Relaxed point defects in CdO (Pm-3m)

Each is one defect in a periodic cell, named by the atoms that it adds and removes. Nearby atoms may have rearranged, and its site needn't be the most stable one. Unless it was free, the lattice is the bulk crystal's, which may come from another functional.

One Cd vacancy (Cd8O9), relaxed in r2SCAN with the lattice free:
17
Lattice="5.7829 1.0404 -0.0431 1.04 5.7829 -0.0434 -0.0437 -0.0432 6.8626" pbc="T T T"
Cd 6.244 3.966 0.718
Cd 3.969 6.24 0.718
O 4.667 2.243 0.81
O 2.246 4.663 0.81
O 2.019 2.016 2.033
O 5.103 5.1 2.548
Cd 6.686 6.683 2.479
Cd 3.52 3.516 2.617
O 1.364 1.36 3.149
O 4.499 2.174 4.328
O 2.177 4.496 4.328
Cd 6.237 3.959 4.377
Cd 3.962 6.234 4.377
Cd 0.018 0.015 6.018
O 1.67 1.667 6.022
Cd 3.321 3.318 6.027
O 5.081 5.078 5.979
